Relaxed structures from a DFT study of an O vacancy near the interface of Si2N2O on Si(001)

They can include metastable forms and reference structures, such as a clean host or a free molecule. Learned potentials proposed many of the starting structures, and made any amorphous part.

A periodic cell (H8N50O24Si161, charge +2), relaxed in HSE06:
243
Lattice="11.5491 0 0 0 11.5491 0 -0.0578 0.2343 28.0609" pbc="T T T"
N 11.446 0.187 0.137
N 3.512 3.209 0.357
Si 6.652 11.518 0.703
Si 5.131 3.698 0.801
Si 9.495 4.009 0.839
Si 5.957 7.726 0.768
Si 1.377 7.598 0.896
Si 1.47 0.121 0.997
Si 9.841 0.056 0.963
Si 10.512 7.637 1.078
Si 2.128 3.917 1.2
Si 5.91 1.86 2.064
Si 5.674 5.739 2.067
Si 1.915 9.621 2.092
Si 5.993 9.672 2.095
Si 9.631 2.035 2.226
Si 9.811 9.608 2.202
Si 9.659 5.835 2.304
Si 1.738 1.967 2.446
Si 1.972 5.888 2.398
Si 3.939 9.73 3.387
Si 3.901 1.915 3.468
Si 7.63 5.811 3.505
Si 7.834 9.598 3.543
Si 7.71 2.002 3.565
Si 3.93 5.922 3.636
Si 0.102 9.642 3.636
Si 0.011 5.704 3.697
Si 11.421 2.001 3.764
Si 3.909 3.881 4.845
Si 7.71 3.92 4.915
Si 7.704 7.715 4.933
Si 3.921 7.871 4.908
Si 3.874 11.588 4.869
Si 7.741 11.576 4.876
Si 0.019 7.709 4.974
Si -0.009 11.565 4.999
Si -0.003 3.879 5.109
Si 5.801 0.053 6.238
Si 1.963 0.062 6.275
Si 2.012 3.884 6.279
Si 5.785 3.923 6.261
Si 9.624 7.728 6.32
Si 1.98 7.772 6.281
Si 5.799 7.807 6.318
Si 9.606 11.579 6.322
Si 9.581 3.925 6.351
Si 1.966 1.984 7.646
Si 5.788 1.996 7.608
Si 1.982 5.82 7.618
Si 5.77 5.838 7.641
Si 1.941 9.699 7.648
Si 9.606 1.981 7.662
Si 9.612 5.828 7.707
Si 5.789 9.733 7.668
Si 9.599 9.671 7.683
Si 0.012 2.011 8.98
Si 3.878 2.02 8.995
Si 7.682 2.009 9.01
Si 0.045 5.809 8.981
Si 3.857 5.827 9.021
Si 7.674 5.836 9.038
Si 0.011 9.702 9.006
Si 3.857 9.732 9.025
Si 7.683 9.73 9.055
Si 0.004 0.109 10.348
Si 0.027 7.738 10.314
Si 3.845 7.772 10.333
Si 3.857 0.139 10.373
Si 7.678 0.131 10.404
Si 0.015 3.909 10.39
Si 3.836 3.913 10.411
Si 7.679 3.907 10.413
Si 7.662 7.777 10.357
Si 9.632 7.753 11.628
Si 9.634 0.133 11.714
Si 1.924 0.192 11.714
Si 1.93 7.786 11.693
Si 5.738 7.756 11.706
Si 5.748 0.157 11.768
Si 1.909 3.921 11.809
Si 5.747 3.904 11.786
Si 9.632 3.916 11.756
Si 9.634 9.687 12.934
Si 1.909 9.778 12.947
Si 5.707 9.714 12.98
Si 5.753 5.846 13.102
Si 1.921 5.898 13.11
Si 9.584 5.887 13.051
Si 5.726 2.041 13.248
Si 9.668 2.01 13.169
Si 1.893 2.024 13.252
Si 7.677 9.591 14.195
Si 3.78 9.748 14.323
Si -0.002 9.883 14.269
Si 11.492 6.037 14.392
Si 7.739 1.986 14.511
Si 3.855 5.843 14.491
Si 7.679 5.816 14.455
Si 3.79 2.017 14.692
Si -0.029 2.084 14.685
Si 7.656 11.423 15.582
Si 7.591 7.795 15.71
Si 3.775 7.856 15.691
Si -0.026 8.062 15.655
Si 7.814 3.932 15.893
Si -0.016 4.232 15.853
Si 3.792 11.483 15.907
Si 11.423 11.549 15.942
Si 3.801 4.04 16.054
Si 9.537 8.307 16.876
Si 5.847 10.721 16.878
Si 5.644 8.211 17.032
Si 1.859 7.945 17.053
Si 5.88 3.687 17.2
Si 1.814 11.144 17.248
Si 9.343 11.205 17.169
Si 9.711 4.487 17.32
Si 1.801 4.702 17.293
N 1.706 6.378 17.983
N 1.905 9.504 18.005
N 9.079 9.669 18.033
O 9.231 1.065 18.071
N 6.04 2.216 18.276
H 9.973 3.449 18.347
Si 9.752 6.675 18.421
O 5.296 7.294 18.405
O 1.506 3.561 18.469
N 1.897 0.686 18.618
N 6.247 4.704 18.616
Si 6.12 0.516 18.72
N 8.254 7.241 19.081
Si 1.665 2.245 19.377
Si 5.456 6.003 19.379
Si 8.284 8.935 19.443
Si 8.751 1.507 19.535
Si 6.52 3.291 19.523
Si 1.119 6.683 19.595
N 11.027 7.169 19.577
N 4.811 11.255 19.584
Si 3.276 0.398 19.721
Si 1.683 9.535 19.712
N 7.42 0.523 19.942
H 7.882 6.746 19.881
N 3.277 2.091 20.015
N 4.074 5.173 20.015
O 6.794 9.44 19.97
N 8.1 3.068 20.076
O 0.123 9.75 20.113
N 2.123 7.979 20.345
O 9.976 1.248 20.558
Si 4.016 3.464 20.676
N 1.321 5.45 20.696
Si 10.852 8.473 20.698
Si 5.457 10.069 20.735
N 2.544 10.7 20.681
N 0.639 2.615 20.839
O 6.259 6.487 20.776
O 5.603 3.154 20.877
N 9.248 8.931 20.885
Si 2.954 5.555 21.227
N 4.716 8.628 21.443
Si 10.742 2.191 21.622
Si 1.214 4.032 21.597
Si 7.392 0.348 21.657
Si 8.273 3.176 21.769
Si 3.064 8.183 21.823
O 9.831 3.58 21.904
N 2.913 3.945 21.858
Si 5.936 7.507 22.015
N 5.902 11.183 22.009
O 11.462 8.13 22.18
H 7.199 4.209 22.426
Si 8.682 9.313 22.43
Si 2.373 10.835 22.354
N 3.115 6.622 22.532
N 8.594 11.003 22.455
N 7.92 1.756 22.624
N 7.209 8.437 22.692
O 1.039 11.558 22.862
N 2.511 9.283 23.004
O 3.51 11.739 23.005
N 10.678 1.527 23.227
N 0.636 4.393 23.202
Si 5.079 0.356 23.3
N 5.508 6.291 23.382
Si 9.131 0.731 23.474
N 5.008 2.074 23.468
O 8.107 5.998 23.537
H 5.893 2.534 23.621
H 6.987 8.525 23.686
Si 6.74 5.245 23.754
Si 11.101 8.099 23.756
N 9.729 9.156 23.859
Si 0.676 1.141 23.954
Si 3.889 5.991 23.968
N 10.53 6.576 24.142
N 1.99 2.307 24.18
Si 1.843 3.997 24.342
N 3.502 4.342 24.42
Si 11.193 5.072 24.363
Si 3.731 2.582 24.474
Si 2.13 9.319 24.677
Si 9.095 6.056 24.803
N 0.913 8.07 24.84
N 5.586 11.423 24.833
N 9.741 4.459 25.036
H 1.533 10.591 24.963
O 6.726 4.357 25.062
H 5.864 10.48 25.07
N 8.833 11.634 25.083
Si 8.94 9.938 25.178
O 0.318 0.567 25.426
N 3.313 6.784 25.362
O 7.443 9.174 25.455
N 0.978 5.097 25.633
Si 1.611 6.797 25.794
O 3.34 9.306 25.803
Si 5.513 0.988 26.121
N 4.069 1.969 26.059
O 8.432 6.791 26.054
N 6.982 1.976 26.214
Si 8.467 1.078 26.487
N 9.919 2.039 26.522
Si 9.687 3.713 26.544
Si 6.915 3.649 26.59
Si 3.534 7.927 26.645
O 9.475 9.276 26.593
Si 8.149 8.273 26.665
Si -0.041 1.388 26.783
N 1.23 2.605 26.913
Si 2.906 2.163 27.34
Si 0.807 4.22 27.365
O 5.654 4.231 27.358
N 1.998 7.447 27.361
N 8.303 4.073 27.468
O 5.578 11.652 27.479
O 4.788 7.974 27.61
N 10.729 4.398 27.7
H 10.022 7.505 27.775
N 8.271 0.295 28.03
O 2.624 0.671 27.958
O 7.344 8.073 28.019

A periodic cell (H8N50O24Si161, charge +1, net moment 1 μB), relaxed in HSE06:
243
Lattice="11.5491 0 0 0 11.5491 0 -0.0578 0.2343 28.0609" pbc="T T T"
N 11.445 0.195 0.134
N 3.5 3.189 0.416
Si 5.926 7.731 0.734
Si 6.655 11.544 0.695
Si 5.104 3.674 0.911
Si 9.526 4.021 0.877
Si 1.335 7.601 0.915
Si 1.466 0.127 0.992
Si 9.837 0.073 0.952
Si 10.477 7.647 1.09
Si 2.107 3.918 1.212
Si 5.903 1.836 2.125
Si 5.654 5.757 2.09
Si 1.901 9.625 2.095
Si 5.99 9.675 2.073
Si 9.642 2.036 2.244
Si 9.798 9.626 2.203
Si 9.655 5.845 2.333
Si 1.956 5.891 2.41
Si 1.725 1.965 2.456
Si 3.935 9.729 3.382
Si 3.882 1.901 3.496
Si 7.618 5.817 3.518
Si 7.821 9.604 3.54
Si 7.721 1.998 3.589
Si 0.09 9.645 3.64
Si 0.004 5.71 3.721
Si 3.912 5.931 3.654
Si 11.419 1.987 3.787
Si 3.901 3.88 4.855
Si 7.707 3.922 4.927
Si 7.7 7.721 4.938
Si 3.912 7.878 4.92
Si 3.863 11.572 4.886
Si 7.74 11.57 4.891
Si 0.016 7.715 4.988
Si 11.537 11.554 5.019
Si -0.008 3.874 5.12
Si 5.797 11.594 6.247
Si 2.007 3.877 6.29
Si 5.781 3.916 6.269
Si 9.619 7.727 6.329
Si 1.975 7.775 6.296
Si 5.795 7.804 6.325
Si 1.958 11.596 6.294
Si 9.602 11.567 6.338
Si 9.579 3.919 6.362
Si 5.786 1.988 7.616
Si 1.981 5.814 7.624
Si 5.77 5.832 7.645
Si 1.965 1.974 7.655
Si 9.604 1.972 7.671
Si 9.612 5.822 7.714
Si 1.939 9.691 7.671
Si 5.789 9.727 7.678
Si 9.598 9.662 7.7
Si 0.011 1.999 8.99
Si 3.877 2.007 9.004
Si 7.681 1.998 9.019
Si 0.045 5.798 8.987
Si 3.858 5.814 9.024
Si 7.674 5.825 9.043
Si 0.009 9.69 9.023
Si 3.86 9.722 9.037
Si 7.682 9.72 9.067
Si 0.03 7.723 10.322
Si 3.85 7.755 10.335
Si 0.006 0.098 10.362
Si 3.86 0.127 10.385
Si 7.68 0.12 10.415
Si 0.018 3.897 10.397
Si 3.838 3.9 10.417
Si 7.682 3.895 10.42
Si 7.665 7.763 10.363
Si 9.636 7.735 11.633
Si 9.635 0.119 11.727
Si 1.928 0.176 11.727
Si 5.742 7.734 11.709
Si 1.938 7.768 11.693
Si 5.751 0.142 11.78
Si 1.913 3.905 11.815
Si 5.75 3.886 11.792
Si 9.635 3.901 11.764
Si 9.639 9.666 12.938
Si 5.71 9.69 12.978
Si 1.919 9.753 12.951
Si 5.762 5.827 13.108
Si 1.932 5.884 13.111
Si 9.591 5.871 13.058
Si 9.674 1.995 13.18
Si 1.901 2.01 13.264
Si 5.735 2.026 13.259
Si 7.678 9.556 14.19
Si 3.79 9.726 14.327
Si 0.009 9.853 14.269
Si 11.505 6.024 14.39
Si 7.747 1.964 14.526
Si 3.864 5.83 14.495
Si 7.687 5.785 14.462
Si 3.801 2.005 14.704
Si -0.021 2.067 14.696
Si 7.662 11.385 15.57
Si 3.784 7.838 15.703
Si 7.589 7.764 15.712
Si -0.024 8.039 15.666
Si 7.825 3.91 15.912
Si -0.001 4.226 15.852
Si 3.811 11.461 15.904
Si 11.447 11.516 15.935
Si 3.816 4.036 16.061
Si 9.533 8.255 16.886
Si 5.86 10.693 16.88
Si 1.866 7.931 17.063
Si 5.651 8.182 17.052
Si 9.362 11.138 17.137
Si 5.887 3.682 17.221
Si 9.734 4.463 17.33
Si 1.816 4.695 17.295
Si 1.84 11.126 17.25
O 9.267 1 18.009
N 1.712 6.368 17.988
N 1.923 9.491 18.007
N 9.078 9.624 18.022
N 6.036 2.195 18.254
H 10.057 3.4 18.304
O 1.539 3.535 18.448
O 5.317 7.264 18.417
Si 9.754 6.644 18.454
N 1.935 0.667 18.61
N 6.276 4.688 18.639
Si 6.135 0.499 18.71
N 8.26 7.216 19.12
Si 1.717 2.227 19.37
Si 5.487 5.988 19.424
Si 8.806 1.427 19.482
Si 6.584 3.248 19.504
Si 8.28 8.919 19.457
Si 1.127 6.672 19.608
N 11.034 7.163 19.585
N 4.833 11.229 19.573
Si 3.309 0.381 19.724
Si 1.697 9.532 19.719
N 7.453 0.474 19.902
N 8.197 2.985 19.92
H 7.901 6.738 19.939
N 3.33 2.076 19.995
N 4.102 5.148 20.029
O 6.79 9.416 19.975
O 0.135 9.748 20.101
N 2.128 7.973 20.341
O 10.054 1.15 20.48
Si 4.063 3.443 20.682
N 1.34 5.416 20.677
Si 10.853 8.482 20.698
N 2.562 10.696 20.694
N 0.717 2.555 20.819
O 6.227 6.511 20.833
Si 5.475 10.073 20.76
O 5.654 3.107 20.854
N 9.254 8.96 20.883
Si 2.969 5.527 21.233
Si 10.796 2.115 21.546
N 4.71 8.659 21.488
Si 7.415 0.406 21.631
Si 8.384 3.27 21.61
Si 1.223 3.999 21.59
O 9.983 3.541 21.727
Si 3.059 8.181 21.827
N 2.931 3.917 21.854
H 7.591 4.449 21.892
N 5.917 11.244 21.992
Si 5.921 7.522 22.101
O 11.449 8.138 22.177
Si 8.675 9.353 22.428
Si 2.39 10.822 22.373
N 7.992 1.835 22.517
N 3.09 6.616 22.52
N 8.586 11.04 22.455
N 7.221 8.466 22.704
O 1.081 11.6 22.857
N 2.447 9.257 23.006
O 3.546 11.649 23.084
N 10.701 1.53 23.189
H 5.715 2.739 23.234
N 0.629 4.405 23.188
Si 5.108 0.387 23.309
Si 9.13 0.796 23.436
N 4.968 2.097 23.464
O 7.959 5.863 23.494
N 5.466 6.47 23.523
Si 11.028 8.066 23.74
H 7.021 8.549 23.703
Si 6.534 5.16 23.816
Si 0.684 1.172 23.946
N 9.718 9.189 23.855
Si 3.86 6.065 23.987
N 10.415 6.537 24.033
N 1.983 2.343 24.198
Si 1.826 4.033 24.339
Si 11.134 5.067 24.325
N 3.485 4.393 24.425
Si 3.724 2.634 24.477
Si 8.972 6.003 24.718
Si 2.025 9.293 24.667
N 0.823 8.027 24.839
N 5.644 11.494 24.844
H 1.357 10.532 24.931
N 9.704 4.449 25.043
H 5.899 10.549 25.098
N 8.835 11.696 25.067
Si 8.931 9.992 25.165
O 6.749 4.644 25.341
O 0.314 0.606 25.422
N 3.231 6.816 25.381
O 7.424 9.235 25.428
N 0.927 5.101 25.625
Si 1.541 6.793 25.808
O 3.218 9.338 25.819
O 8.443 6.837 25.982
Si 5.541 1.076 26.112
N 4.07 2.017 26.063
N 7.002 2.065 26.228
Si 8.468 1.131 26.475
N 9.926 2.078 26.554
Si 9.679 3.755 26.573
Si 8.121 8.293 26.606
O 9.441 9.312 26.587
Si 6.922 3.731 26.684
Si 3.451 7.96 26.653
Si -0.041 1.413 26.784
N 1.236 2.617 26.937
Si 2.912 2.172 27.351
Si 0.808 4.237 27.357
N 1.924 7.454 27.377
O 5.656 4.206 27.506
O 5.579 11.734 27.477
N 8.327 4.099 27.559
O 4.701 8.013 27.63
N 10.741 4.43 27.723
H 9.985 7.526 27.786
O 7.288 8.066 27.95
N 8.269 0.329 28.023
O 2.626 0.676 27.963

A periodic cell (H8N50O24Si161), relaxed in HSE06:
243
Lattice="11.5491 0 0 0 11.5491 0 -0.0578 0.2343 28.0609" pbc="T T T"
N 11.31 0.214 0.149
N 3.492 3.318 0.378
Si 9.506 3.906 0.718
Si 6.539 11.493 0.665
Si 5.886 7.579 0.777
Si 1.363 0.328 0.875
Si 1.321 7.764 0.917
Si 9.689 0.099 0.965
Si 5.082 3.667 0.974
Si 10.439 7.801 1
Si 2.065 4.014 1.142
Si 5.971 9.607 2.038
Si 1.877 9.804 2.033
Si 5.803 1.781 2.14
Si 9.611 5.859 2.087
Si 9.521 2.055 2.245
Si 5.566 5.706 2.183
Si 9.742 9.679 2.247
Si 1.657 2.074 2.405
Si 1.903 5.976 2.365
Si 3.9 9.737 3.346
Si 7.628 5.808 3.443
Si 3.788 1.899 3.49
Si 7.625 1.982 3.598
Si 11.46 5.77 3.602
Si 7.768 9.607 3.552
Si 0.078 9.746 3.612
Si 11.349 2.034 3.742
Si 3.81 5.928 3.688
Si 3.822 3.874 4.861
Si 7.661 3.933 4.897
Si 7.673 7.699 4.906
Si 11.522 7.763 4.913
Si 3.855 7.896 4.908
Si 3.822 11.569 4.874
Si 7.688 11.568 4.904
Si 11.503 0.069 5.013
Si 11.467 3.94 5.049
Si 5.731 3.93 6.246
Si 1.921 0.058 6.29
Si 5.748 0.053 6.25
Si 1.921 3.889 6.268
Si 9.533 3.932 6.337
Si 9.594 7.746 6.294
Si 1.914 7.784 6.267
Si 5.759 7.798 6.294
Si 9.568 11.585 6.331
Si 1.918 1.988 7.646
Si 5.752 2.002 7.605
Si 1.932 5.824 7.606
Si 5.727 5.837 7.632
Si 9.572 1.988 7.662
Si 9.579 5.837 7.688
Si 1.89 9.693 7.657
Si 5.755 9.718 7.661
Si 9.569 9.669 7.685
Si 3.841 2.018 8.992
Si 7.649 2.001 9.011
Si 11.524 1.994 8.991
Si 0.005 5.797 8.979
Si 3.816 5.814 9.011
Si 7.642 5.83 9.025
Si 3.823 9.711 9.018
Si 11.522 9.687 9.022
Si 7.651 9.717 9.053
Si 0.001 7.718 10.321
Si 3.821 7.752 10.329
Si -0.022 0.09 10.365
Si 3.832 0.122 10.366
Si 7.655 0.115 10.408
Si -0.009 3.894 10.394
Si 3.813 3.901 10.414
Si 7.656 3.898 10.41
Si 7.639 7.76 10.357
Si 9.61 7.726 11.634
Si 9.609 0.104 11.729
Si 1.91 0.161 11.725
Si 5.716 7.725 11.707
Si 1.915 7.756 11.693
Si 5.723 0.127 11.774
Si 1.891 3.896 11.815
Si 5.73 3.88 11.79
Si 9.608 3.891 11.761
Si 9.624 9.651 12.948
Si 1.907 9.737 12.956
Si 5.694 9.675 12.988
Si 5.744 5.816 13.113
Si 1.922 5.87 13.115
Si 9.573 5.859 13.057
Si 9.653 1.981 13.18
Si 1.889 1.995 13.263
Si 5.718 2.01 13.255
Si 7.667 9.544 14.207
Si 3.775 9.694 14.344
Si 0 9.821 14.28
Si 11.492 5.991 14.388
Si 7.73 1.945 14.531
Si 3.852 5.803 14.511
Si 7.674 5.783 14.466
Si 3.79 1.987 14.711
Si 11.515 2.037 14.692
Si 7.659 11.369 15.594
Si 3.782 7.802 15.731
Si 7.596 7.754 15.736
Si -0.022 7.994 15.671
Si 0.002 4.19 15.848
Si 7.816 3.902 15.902
Si 3.799 11.44 15.91
Si 11.441 11.487 15.942
Si 3.812 4.008 16.088
Si 9.553 8.222 16.913
Si 5.848 10.694 16.901
Si 1.856 7.864 17.086
Si 5.655 8.176 17.08
Si 5.903 3.689 17.243
Si 9.367 11.118 17.165
Si 9.734 4.43 17.312
Si 1.802 4.645 17.326
Si 1.833 11.101 17.261
O 9.298 1.003 18.003
N 1.694 6.303 18.031
N 1.915 9.443 17.981
N 9.105 9.59 18.048
N 6.095 2.209 18.264
H 10.056 3.355 18.27
O 1.501 3.502 18.484
Si 9.771 6.586 18.47
O 5.343 7.27 18.455
N 1.945 0.658 18.605
N 6.322 4.704 18.646
Si 6.164 0.511 18.726
N 8.265 7.157 19.11
Si 1.739 2.207 19.418
Si 8.862 1.466 19.482
Si 6.656 3.267 19.512
Si 5.517 5.986 19.457
Si 8.307 8.858 19.476
N 11.033 7.039 19.642
N 4.872 11.227 19.607
Si 3.326 0.344 19.708
Si 1.131 6.554 19.687
Si 1.673 9.451 19.685
N 7.505 0.496 19.872
H 7.932 6.688 19.947
O 6.83 9.41 19.923
N 3.381 2.052 19.959
N 8.259 3.024 19.962
N 4.12 5.127 19.996
O 0.096 9.649 20.023
N 2.126 7.906 20.34
O 10.136 1.179 20.439
N 2.539 10.625 20.605
Si 4.13 3.411 20.654
Si 10.858 8.4 20.711
O 5.72 3.116 20.846
N 1.364 5.32 20.797
Si 5.534 10.036 20.753
N 0.821 2.493 20.931
O 6.236 6.483 20.9
N 9.243 8.8 20.933
Si 3.024 5.468 21.249
N 4.742 8.632 21.452
Si 7.51 0.358 21.588
Si 10.858 2.072 21.587
Si 8.454 3.275 21.675
O 10.064 3.502 21.776
Si 1.36 3.897 21.785
Si 3.1 8.138 21.801
N 3.075 3.871 21.877
N 6.044 11.163 21.992
H 7.714 4.45 22.116
Si 5.905 7.499 22.163
O -0.023 8.191 22.177
Si 2.428 10.775 22.279
N 8.733 10.998 22.326
N 8.055 1.785 22.484
N 3.149 6.583 22.505
Si 8.703 9.316 22.467
N 7.171 8.544 22.742
O 3.626 11.706 22.74
O 1.093 11.451 22.826
N 2.567 9.248 22.979
Si 5.142 0.335 23.228
N 10.763 1.43 23.208
Si 9.149 0.729 23.405
N 5.173 2.043 23.395
H 6.041 2.557 23.362
N 0.82 4.257 23.43
H 6.742 9.02 23.534
N 5.398 6.583 23.644
Si 11.08 8.06 23.728
O 7.925 6.061 23.838
Si 0.82 1.095 23.888
N 10.533 6.472 23.892
N 9.736 9.13 23.898
N 2.207 2.136 23.971
Si 3.801 6.007 24.027
Si 3.878 2.624 24.303
N 3.507 4.337 24.436
Si 11.315 5.085 24.405
Si 2.147 9.348 24.627
Si 1.9 3.698 24.673
Si 9.207 5.918 24.77
Si 6.594 6.174 24.772
N 0.845 8.201 24.837
N 5.409 11.374 24.828
H 1.706 10.677 24.918
N 8.508 11.577 24.891
N 9.871 4.335 24.993
H 5.156 10.451 25.152
Si 9.156 10.021 25.261
O 0.543 0.693 25.44
O 6.529 4.643 25.354
N 3.16 6.796 25.419
O 3.396 9.315 25.736
N 0.659 5.513 25.859
Si 1.468 6.978 25.873
N 4.126 2.101 25.971
O 7.987 9.136 25.996
Si 5.426 1.016 26.06
N 6.867 2.005 26.117
O 8.958 6.686 26.182
N 9.786 1.742 26.31
N 1.642 3.247 26.334
O 10.348 10.48 26.285
Si 8.246 1.001 26.351
Si 9.761 3.436 26.437
Si 7.606 7.598 26.391
Si 10.947 0.46 26.526
Si 6.879 3.666 26.626
Si 3.477 7.964 26.645
Si 2.938 2.435 27.149
Si 0.795 4.413 27.252
N 8.384 3.891 27.372
N 1.932 7.678 27.393
O 5.448 11.71 27.455
O 4.703 7.982 27.648
N 10.791 3.972 27.689
O 5.801 4.193 27.662
H 9.968 8.16 27.654
O 2.392 1.015 27.781
N 8.128 0.304 27.988
O 7.201 7.573 27.964

A periodic cell (H8N50O25Si161), relaxed in r2SCAN:
244
Lattice="11.5491 0 0 0 11.5491 0 -0.0578 0.2343 28.0609" pbc="T T T"
O 7.296 7.624 0.024
N 11.467 0.252 0.189
N 3.486 3.202 0.393
Si 6.656 11.499 0.684
Si 9.474 4.031 0.809
Si 5.862 7.67 0.845
Si 9.837 0.047 0.927
Si 5.092 3.661 0.904
Si 1.303 7.617 0.881
Si 1.479 0.145 1.017
Si 10.44 7.745 1.006
Si 2.087 3.926 1.195
Si 5.884 1.814 2.108
Si 5.597 5.711 2.149
Si 1.902 9.628 2.088
Si 5.993 9.659 2.103
Si 9.609 2.038 2.198
Si 9.609 5.899 2.219
Si 9.804 9.647 2.231
Si 1.92 5.905 2.386
Si 1.726 1.985 2.468
Si 3.926 9.732 3.388
Si 3.875 1.913 3.507
Si 7.614 5.821 3.496
Si 7.707 2.002 3.569
Si 7.825 9.617 3.56
Si 0.098 9.669 3.649
Si 11.493 5.734 3.66
Si 3.85 5.916 3.679
Si 11.388 2.007 3.757
Si 3.872 3.879 4.88
Si 7.695 3.928 4.911
Si 7.691 7.72 4.934
Si 3.894 7.878 4.923
Si 3.85 11.579 4.889
Si 7.731 11.587 4.894
Si -0.001 7.722 4.969
Si 11.53 11.583 5.014
Si 11.508 3.901 5.081
Si 5.786 0.057 6.249
Si 1.945 0.065 6.297
Si 1.964 3.886 6.285
Si 5.771 3.93 6.266
Si 9.61 7.732 6.325
Si 1.953 7.778 6.292
Si 5.785 7.806 6.32
Si 9.597 11.581 6.337
Si 9.564 3.926 6.352
Si 5.776 2.002 7.615
Si 1.965 5.82 7.625
Si 5.761 5.84 7.648
Si 1.944 1.989 7.659
Si 9.596 1.984 7.671
Si 9.603 5.827 7.71
Si 1.921 9.699 7.665
Si 5.779 9.732 7.673
Si 9.589 9.671 7.696
Si -0.003 2.006 8.998
Si 3.864 2.023 9.003
Si 7.672 2.007 9.018
Si 0.032 5.805 8.992
Si 3.846 5.821 9.024
Si 7.667 5.833 9.044
Si -0.003 9.697 9.025
Si 3.848 9.727 9.032
Si 7.673 9.726 9.064
Si 0.02 7.73 10.327
Si 3.841 7.764 10.338
Si -0.005 0.103 10.367
Si 3.85 0.137 10.379
Si 7.673 0.128 10.413
Si 0.01 3.905 10.404
Si 3.833 3.91 10.424
Si 7.675 3.903 10.422
Si 7.659 7.771 10.364
Si 9.627 7.744 11.641
Si 9.626 0.124 11.73
Si 1.922 0.183 11.729
Si 5.737 7.74 11.712
Si 1.93 7.777 11.699
Si 5.743 0.148 11.777
Si 1.907 3.914 11.821
Si 5.748 3.894 11.799
Si 9.627 3.908 11.77
Si 9.631 9.675 12.946
Si 5.708 9.697 12.98
Si 1.91 9.764 12.958
Si 5.762 5.833 13.117
Si 1.929 5.892 13.12
Si 9.584 5.878 13.064
Si 9.668 2 13.185
Si 1.898 2.017 13.269
Si 5.733 2.029 13.263
Si 7.673 9.566 14.203
Si 3.787 9.732 14.327
Si -0.001 9.863 14.279
Si 11.497 6.028 14.396
Si 7.745 1.963 14.535
Si 3.864 5.833 14.504
Si 7.687 5.794 14.479
Si 3.8 2.012 14.71
Si -0.024 2.071 14.699
Si 7.665 11.391 15.592
Si 3.787 7.844 15.705
Si 7.594 7.775 15.728
Si -0.027 8.043 15.67
Si 7.83 3.909 15.921
Si -0.001 4.226 15.854
Si 3.811 11.468 15.907
Si 11.437 11.527 15.949
Si 3.824 4.038 16.076
Si 9.54 8.269 16.905
Si 5.856 10.713 16.898
Si 1.866 7.928 17.059
Si 5.651 8.201 17.059
Si 5.899 3.686 17.236
Si 1.837 11.125 17.243
Si 9.358 11.156 17.177
Si 9.741 4.455 17.342
Si 1.817 4.691 17.296
O 9.248 1.039 18.021
N 1.707 6.365 17.984
N 1.915 9.489 17.997
N 9.087 9.63 18.062
N 6.06 2.209 18.28
H 10.072 3.398 18.323
O 1.531 3.527 18.441
O 5.309 7.282 18.42
Si 9.757 6.638 18.456
N 1.933 0.661 18.6
N 6.298 4.707 18.639
Si 6.143 0.508 18.737
N 8.258 7.204 19.111
Si 1.718 2.215 19.36
Si 5.497 6.002 19.422
Si 8.805 1.465 19.511
Si 6.605 3.276 19.529
Si 8.286 8.9 19.499
Si 1.119 6.66 19.61
N 11.027 7.149 19.595
N 4.837 11.224 19.593
Si 3.309 0.371 19.724
Si 1.671 9.527 19.71
N 7.464 0.485 19.913
H 7.911 6.714 19.93
N 3.346 2.074 19.968
N 8.199 3.022 19.995
N 4.107 5.16 20.012
O 6.791 9.407 19.968
O 0.098 9.738 20.069
N 2.114 7.97 20.332
O 10.063 1.15 20.479
Si 4.079 3.437 20.672
N 1.332 5.383 20.653
Si 10.844 8.47 20.716
N 2.535 10.69 20.676
N 0.726 2.521 20.812
O 6.263 6.518 20.816
Si 5.48 10.048 20.769
O 5.668 3.134 20.871
N 9.232 8.879 20.949
Si 2.962 5.513 21.213
N 4.701 8.625 21.464
Si 7.448 0.371 21.645
Si 10.804 2.095 21.567
Si 1.244 3.962 21.571
Si 8.382 3.279 21.711
O 9.997 3.524 21.764
N 2.948 3.903 21.832
Si 3.045 8.167 21.826
N 5.947 11.204 22
H 7.653 4.464 22.142
Si 5.912 7.493 22.094
O -0.035 8.165 22.167
Si 2.399 10.815 22.36
N 8.637 11.008 22.431
N 7.997 1.799 22.544
N 3.02 6.597 22.51
Si 8.69 9.323 22.52
N 7.165 8.501 22.742
O 1.071 11.539 22.864
N 2.505 9.265 23.018
O 3.555 11.717 22.977
N 10.711 1.499 23.2
N 0.667 4.324 23.165
Si 5.12 0.374 23.289
N 5.386 6.394 23.422
Si 9.132 0.742 23.47
N 5.023 2.089 23.462
H 5.863 2.652 23.473
Si 11.081 8.058 23.732
H 6.866 8.718 23.695
O 7.903 6.129 23.845
Si 0.692 1.127 23.948
N 10.507 6.487 23.929
N 9.751 9.127 23.914
Si 3.807 6.014 23.951
N 2.018 2.277 24.175
Si 11.173 5.006 24.262
Si 1.833 3.96 24.353
N 3.478 4.348 24.41
Si 3.754 2.604 24.465
Si 6.497 5.961 24.602
Si 2.067 9.281 24.683
Si 9.158 6.053 24.811
N 0.887 7.992 24.807
N 5.592 11.431 24.835
N 9.742 4.419 24.994
H 1.429 10.526 24.976
N 8.794 11.647 25.043
H 5.917 10.505 25.074
O 6.555 4.458 25.203
O 0.341 0.582 25.426
N 3.259 6.748 25.399
Si 9.284 9.974 25.414
N 0.935 5.065 25.601
Si 1.558 6.757 25.797
O 6.329 7.052 25.797
O 7.796 9.246 25.813
O 3.282 9.281 25.815
Si 5.525 1.01 26.115
N 4.08 1.991 26.064
N 6.979 2.001 26.219
O 8.853 6.827 26.191
Si 8.463 1.062 26.441
N 9.917 2.033 26.539
Si 9.675 3.705 26.52
Si 7.582 7.813 26.511
Si 6.871 3.672 26.624
O 10.307 9.898 26.572
Si 3.469 7.907 26.672
Si -0.046 1.37 26.783
N 1.234 2.6 26.915
Si 2.909 2.167 27.339
Si 0.788 4.215 27.339
N 1.918 7.422 27.366
N 8.298 4.093 27.454
O 5.664 4.21 27.51
O 5.562 11.665 27.478
N 10.716 4.404 27.683
H 9.953 7.963 27.674
O 4.608 8.038 27.777
N 8.254 0.306 28.021
O 2.644 0.681 27.984
